Relaxed surfaces of ScPS3Ca3 (P4/mmm)

Miller indices refer to the conventional cell with roughly a = 3.9 Å, c = 11.3 Å. A slab's termination, or an adsorbate's site, needn't be the most stable one. Unless it was free, the lattice is the bulk crystal's, which may come from another functional.

A (001) slab (3 Ca, 1 P, 3 S and 1 Sc atoms), relaxed in r2SCAN with the first 4 atoms held:
8
Lattice="3.9418 0 0 0 3.9418 0 0 0 23.4466" pbc="T T F"
S 0 0 10.418
Ca 1.971 1.971 10.361
Sc 0 0 13.149
P 1.971 1.971 13.149
S 1.971 1.971 7.478
Ca 0 0 7.594
S 0 0 15.883
Ca 1.971 1.971 15.888

A (110) slab (12 Ca, 4 P, 12 S and 4 Sc atoms), relaxed in r2SCAN:
32
Lattice="5.5745 0 0 0 11.2776 0 0 0 23.3818" pbc="T T F"
S 0 2.676 7.41
S 2.787 5.639 7.392
S 0 8.601 7.41
Ca 2.787 2.774 7.509
Ca 0 5.639 7.48
Ca 2.787 8.504 7.509
P 2.787 0 7.691
Sc 0 0 7.845
Ca 2.787 5.639 10.247
Sc 2.787 0 10.293
Ca 0 2.817 10.27
S 2.787 2.765 10.303
S 0 5.639 10.26
Ca 0 8.461 10.27
S 2.787 8.513 10.303
P 0 0 10.376
P 2.787 0 13.006
Sc 0 0 13.088
S 0 2.765 13.079
Ca 2.787 2.817 13.112
Ca 0 5.639 13.135
S 2.787 5.639 13.122
S 0 8.513 13.079
Ca 2.787 8.461 13.112
Sc 2.787 0 15.537
P 0 0 15.691
Ca 0 2.774 15.873
Ca 2.787 5.639 15.902
Ca 0 8.504 15.873
S 2.787 2.676 15.971
S 0 5.639 15.989
S 2.787 8.601 15.971

A (111) slab (24 Ca, 8 P, 24 S and 8 Sc atoms), relaxed in r2SCAN:
64
Lattice="5.5745 0 0 0 23.234 0 0 0 25.8434" pbc="T T F"
S 2.787 5.762 7.293
Ca 0 5.922 7.435
S 0 8.56 8.111
S 2.787 20.265 8.085
Ca 2.787 8.39 8.172
Ca 0 20.138 8.189
P 2.787 10.981 9.072
P 0 22.621 9.114
Sc 0 10.96 9.231
Sc 2.787 22.561 9.231
S 2.787 1.957 9.485
S 0 13.584 9.483
Ca 0 2.034 9.618
Ca 2.787 13.659 9.598
Ca 2.787 4.796 9.931
S 0 4.836 10.003
S 2.787 16.361 10.189
Ca 0 16.298 10.31
Ca 2.787 19.131 10.704
Ca 0 7.586 10.833
S 0 19.122 10.756
S 2.787 7.627 10.852
Sc 2.787 10.289 11.573
Sc 0 21.962 11.617
P 0 10.276 11.66
P 2.787 21.863 11.674
S 0 1.35 12.322
Ca 2.787 1.398 12.299
Ca 0 13.011 12.315
S 2.787 12.959 12.305
S 2.787 4.163 12.813
Ca 0 4.157 12.879
S 0 15.727 13.03
Ca 2.787 15.734 12.964
S 0 6.931 13.538
Ca 2.787 6.879 13.528
Ca 0 18.492 13.545
S 2.787 18.54 13.522
P 2.787 9.614 14.183
Sc 2.787 21.162 14.226
P 0 21.261 14.169
Sc 0 9.601 14.271
S 0 12.263 14.992
Ca 2.787 12.305 15.011
Ca 0 0.759 15.14
S 2.787 0.768 15.088
Ca 2.787 3.592 15.533
S 0 3.529 15.655
S 2.787 15.054 15.841
Ca 0 15.094 15.912
Ca 0 6.231 16.245
Ca 2.787 17.857 16.225
S 2.787 6.306 16.361
S 0 17.933 16.358
Sc 2.787 8.93 16.612
Sc 0 20.564 16.613
P 2.787 20.503 16.729
P 0 8.91 16.771
S 2.787 11.33 17.733
Ca 0 11.5 17.671
Ca 2.787 22.987 17.654
S 0 22.86 17.758
Ca 2.787 13.968 18.408
S 0 14.128 18.55
